Relaxed surfaces of MnNb3S6 (P6322)

Miller indices refer to the conventional cell with roughly a = 5.8 Å, c = 12.6 Å. A slab's termination, or an adsorbate's site, needn't be the most stable one. Unless it was free, the lattice is the bulk crystal's, which may come from another functional.

A (0001) slab (4 Mn, 12 Nb and 24 S atoms, net moment 17.3 μB), relaxed in r2SCAN:
40
Lattice="5.8224 0 0 0 10.0847 0 0 0 27.3472" pbc="T T F"
Mn 2.884 8.404 7.75
S 1.917 0.039 8.971
S 4.86 1.692 8.987
S 1.953 3.365 9.004
S 4.854 5.029 8.989
S 1.926 6.68 8.973
S 4.874 8.409 8.956
Nb 5.793 0.016 10.546
Nb 2.943 1.7 10.531
Nb 0.006 3.361 10.546
Nb 5.794 6.708 10.531
Nb 2.943 5.024 10.55
Nb 2.908 8.403 10.589
S 1.922 0.006 12.085
S 4.873 1.685 12.115
S 1.941 3.374 12.107
S 4.854 5.025 12.116
S 1.943 6.705 12.086
S 4.85 8.416 12.098
Mn 2.898 1.682 13.668
Mn 0.013 6.724 13.679
S 3.883 3.374 15.249
S 3.86 6.728 15.233
S 0.97 8.416 15.24
S 3.879 10.067 15.232
S 0.968 1.663 15.261
S 0.989 5.049 15.262
Nb 2.94 1.666 16.816
Nb 0.004 3.361 16.758
Nb 2.94 5.058 16.802
Nb 5.791 6.742 16.816
Nb 2.905 8.404 16.801
Nb 5.79 10.067 16.797
S 0.958 8.408 18.344
S 0.985 1.638 18.374
S 3.859 3.366 18.392
S 0.994 5.081 18.376
S 3.873 6.734 18.36
S 3.879 10.071 18.359
Mn 0.027 3.361 19.598

A (0001) slab (2 Mn, 6 Nb and 12 S atoms, net moment 8.9 μB), relaxed in r2SCAN with the first 10 atoms held:
20
Lattice="5.8224 0 0 -2.9112 5.0423 0 0 0 25.7631" pbc="T T F"
Nb 0 0 10.532
Nb 2.911 1.681 10.514
Nb 0 3.362 10.549
S -0.959 1.677 12.089
S 1.939 3.373 12.089
S -0.979 5.035 12.089
Mn 2.911 1.681 13.674
S 0.959 1.677 15.258
S -1.939 3.373 15.258
S 0.979 5.035 15.258
Mn 0 3.362 7.68
S 1.923 0.022 8.949
S 4.842 1.655 8.949
S 1.969 3.366 8.949
Nb 0 0 16.823
Nb 2.911 1.681 16.844
Nb 0 3.362 16.819
S 0.967 1.682 18.363
S -1.938 3.364 18.363
S 0.971 5.039 18.363
